Relaxed structures: Fm-3m Pt(111) on Pnma ThSe2(001)

14 cells of Pt(111) on 3 of ThSe2(001), with [2-31] along [100]; the film is strained by +4.3% and +3.4% in the plane and −4.4% along its normal. The learned potential PET-MAD placed the film on the substrate, for up to three pairs of terminations. DFT then relaxed up to 6 Å on each side of the interface, with the rest of the substrate held and the rest of the film rigid, and the same atoms of each slab alone.

The interface (Pt84Se60Th30), relaxed in r2SCAN+rVV10:
174
Lattice="0 7.6107 0 -13.2972 0 0 0 0 48" pbc="T T F"
Se -9.97 3.442 6.816
Se -5.538 3.442 6.816
Se -1.105 3.442 6.816
Se -12.185 6.498 7.831
Se -7.753 6.498 7.831
Se -3.32 6.498 7.831
Th -12.189 1.973 7.86
Th -7.757 1.973 7.86
Th -3.324 1.973 7.86
Se -9.971 1.009 9.453
Se -5.539 1.009 9.453
Se -1.106 1.009 9.453
Th -9.967 5.761 9.69
Th -5.535 5.761 9.69
Th -1.102 5.761 9.69
Se -12.184 3.664 10.223
Se -7.751 3.664 10.223
Se -3.319 3.664 10.223
Se -12.191 7.392 11.788
Se -7.759 7.392 11.788
Se -3.326 7.392 11.788
Th -9.973 1.916 12.18
Th -5.54 1.916 12.18
Th -1.108 1.916 12.18
Se -9.973 4.873 12.642
Se -5.54 4.873 12.642
Se -1.108 4.873 12.642
Se -12.189 2.737 13.919
Se -7.757 2.737 13.919
Se -3.324 2.737 13.919
Th -12.189 5.694 14.382
Th -7.757 5.694 14.382
Th -3.324 5.694 14.382
Se -9.973 0.219 14.773
Se -5.54 0.219 14.773
Se -1.108 0.219 14.773
Se -9.973 4.024 16.331
Se -5.54 4.024 16.331
Se -1.108 4.024 16.331
Th -12.189 1.889 16.722
Th -7.757 1.889 16.722
Th -3.324 1.889 16.722
Se -12.189 6.543 17.185
Se -7.757 6.543 17.185
Se -3.324 6.543 17.185
Se -9.973 1.068 18.462
Se -5.54 1.068 18.462
Se -1.108 1.068 18.462
Th -9.973 5.722 18.925
Th -5.54 5.722 18.925
Th -1.108 5.722 18.925
Se -12.189 3.587 19.316
Se -7.757 3.587 19.316
Se -3.324 3.587 19.316
Se -12.189 7.392 20.874
Se -7.757 7.392 20.874
Se -3.324 7.392 20.874
Th -9.973 1.916 21.265
Th -5.54 1.916 21.265
Th -1.108 1.916 21.265
Se -9.973 4.873 21.727
Se -5.54 4.873 21.727
Se -1.108 4.873 21.727
Se -12.189 2.737 23.005
Se -7.757 2.737 23.005
Se -3.324 2.737 23.005
Th -12.189 5.694 23.467
Th -7.757 5.694 23.467
Th -3.324 5.694 23.467
Se -1.088 0.244 23.838
Se -9.974 0.228 23.889
Se -5.56 0.25 23.886
Se -1.035 3.981 25.348
Se -9.938 3.942 25.439
Se -5.602 4.062 25.368
Th -7.708 1.863 25.832
Th -3.286 1.893 25.81
Th -12.208 1.862 25.851
Se -12.271 6.627 26.201
Se -3.239 6.662 26.166
Se -7.763 6.602 26.25
Se -9.928 1.125 27.775
Se -5.491 1.31 27.763
Se -1.188 1.074 27.899
Th -1.095 5.685 27.936
Th -10.08 5.783 27.876
Th -5.454 5.962 27.905
Se -3.357 3.881 27.978
Se -12.176 3.638 28.274
Se -7.611 3.877 28.726
Pt -9.868 0.359 30.182
Pt -5.03 1.667 30.238
Pt -2.156 1.283 30.262
Pt -10.783 3.115 30.338
Pt -3.057 3.934 30.348
Pt -11.774 5.855 30.318
Pt -3.968 6.687 30.282
Pt -6.857 7.083 30.347
Pt -12.64 0.846 30.389
Pt -7.811 2.098 30.39
Pt -0.301 3.573 30.366
Pt -5.785 4.485 30.399
Pt -8.931 5.252 30.358
Pt -1.228 6.305 30.526
Pt -8.203 0.689 32.542
Pt -11.024 1.364 32.541
Pt -3.487 2.287 32.483
Pt -9.144 3.445 32.496
Pt -10.069 6.265 32.509
Pt -5.358 0.126 32.558
Pt -0.619 1.851 32.581
Pt -6.297 2.811 32.562
Pt -11.989 4.106 32.581
Pt -1.572 4.5 32.584
Pt -4.383 5.031 32.561
Pt -7.223 5.537 32.574
Pt -12.918 6.81 32.647
Pt -2.542 7.292 32.639
Pt -3.811 0.739 34.736
Pt -6.644 1.228 34.739
Pt -9.465 1.826 34.711
Pt -12.312 2.384 34.721
Pt -1.91 2.89 34.711
Pt -4.729 3.41 34.707
Pt -7.572 3.956 34.715
Pt -10.387 4.573 34.7
Pt -13.283 5.097 34.72
Pt -2.838 5.604 34.723
Pt -5.656 6.137 34.735
Pt -8.506 6.694 34.713
Pt -11.32 7.281 34.728
Pt -0.928 0.211 34.761
Pt -9.787 0.177 36.866
Pt -12.636 0.72 36.866
Pt -2.188 1.264 36.866
Pt -5.038 1.808 36.866
Pt -7.887 2.351 36.866
Pt -10.737 2.895 36.866
Pt -0.289 3.438 36.866
Pt -3.138 3.982 36.866
Pt -5.988 4.526 36.866
Pt -8.837 5.069 36.866
Pt -11.686 5.613 36.866
Pt -1.239 6.157 36.866
Pt -4.088 6.7 36.866
Pt -6.937 7.244 36.866
Pt -5.356 0.171 39.013
Pt -8.206 0.714 39.013
Pt -11.055 1.258 39.013
Pt -0.607 1.801 39.013
Pt -3.457 2.345 39.013
Pt -6.306 2.889 39.013
Pt -9.156 3.432 39.013
Pt -12.005 3.976 39.013
Pt -1.557 4.52 39.013
Pt -4.407 5.063 39.013
Pt -7.256 5.607 39.013
Pt -10.106 6.15 39.013
Pt -12.955 6.694 39.013
Pt -2.507 7.238 39.013
Pt -0.926 0.163 41.194
Pt -3.775 0.706 41.194
Pt -6.625 1.25 41.194
Pt -9.474 1.794 41.194
Pt -12.323 2.337 41.194
Pt -1.876 2.881 41.194
Pt -4.725 3.425 41.194
Pt -7.574 3.968 41.194
Pt -10.424 4.512 41.194
Pt -13.273 5.055 41.194
Pt -2.825 5.599 41.194
Pt -5.675 6.143 41.194
Pt -8.524 6.686 41.194
Pt -11.374 7.23 41.194

The strained slab of Fm-3m Pt(111) alone (Pt84), relaxed in r2SCAN+rVV10:
84
Lattice="0 7.6107 0 -13.2972 0 0 0 0 24" pbc="T T F"
Pt -9.765 0.208 6.619
Pt -12.615 0.752 6.619
Pt -2.166 1.295 6.619
Pt -5.016 1.84 6.619
Pt -7.866 2.382 6.619
Pt -10.716 2.925 6.62
Pt -0.268 3.47 6.62
Pt -3.115 4.013 6.619
Pt -5.965 4.554 6.62
Pt -8.817 5.099 6.62
Pt -11.665 5.644 6.62
Pt -1.218 6.188 6.62
Pt -4.067 6.733 6.62
Pt -6.915 7.274 6.62
Pt -5.349 0.196 8.803
Pt -8.198 0.738 8.803
Pt -11.048 1.282 8.803
Pt -0.6 1.827 8.804
Pt -3.449 2.37 8.803
Pt -6.299 2.913 8.804
Pt -9.148 3.456 8.803
Pt -11.997 4.001 8.803
Pt -1.55 4.545 8.804
Pt -4.399 5.088 8.803
Pt -7.248 5.631 8.803
Pt -10.098 6.175 8.803
Pt -12.947 6.719 8.803
Pt -2.5 7.263 8.804
Pt -0.925 0.188 10.938
Pt -3.775 0.732 10.938
Pt -6.624 1.275 10.938
Pt -9.473 1.819 10.938
Pt -12.323 2.363 10.938
Pt -1.875 2.906 10.938
Pt -4.725 3.45 10.938
Pt -7.574 3.994 10.938
Pt -10.423 4.537 10.939
Pt -13.272 5.081 10.938
Pt -2.825 5.625 10.938
Pt -5.674 6.168 10.938
Pt -8.523 6.711 10.938
Pt -11.373 7.255 10.938
Pt -9.786 0.183 13.077
Pt -12.635 0.727 13.077
Pt -2.187 1.27 13.077
Pt -5.037 1.814 13.077
Pt -7.886 2.358 13.077
Pt -10.736 2.901 13.077
Pt -0.288 3.445 13.077
Pt -3.137 3.989 13.077
Pt -5.987 4.532 13.077
Pt -8.836 5.076 13.077
Pt -11.685 5.619 13.077
Pt -1.238 6.163 13.077
Pt -4.087 6.707 13.077
Pt -6.936 7.25 13.077
Pt -5.355 0.177 15.224
Pt -8.205 0.721 15.224
Pt -11.054 1.264 15.224
Pt -0.606 1.808 15.224
Pt -3.456 2.352 15.224
Pt -6.305 2.895 15.224
Pt -9.155 3.439 15.224
Pt -12.004 3.982 15.224
Pt -1.556 4.526 15.224
Pt -4.405 5.07 15.224
Pt -7.255 5.613 15.224
Pt -10.104 6.157 15.224
Pt -12.954 6.7 15.224
Pt -2.506 7.244 15.224
Pt -0.925 0.169 17.406
Pt -3.774 0.713 17.406
Pt -6.624 1.256 17.406
Pt -9.473 1.8 17.406
Pt -12.322 2.344 17.406
Pt -1.875 2.887 17.406
Pt -4.724 3.431 17.406
Pt -7.573 3.975 17.406
Pt -10.423 4.518 17.406
Pt -13.272 5.062 17.406
Pt -2.824 5.606 17.406
Pt -5.674 6.149 17.406
Pt -8.523 6.693 17.406
Pt -11.373 7.236 17.406
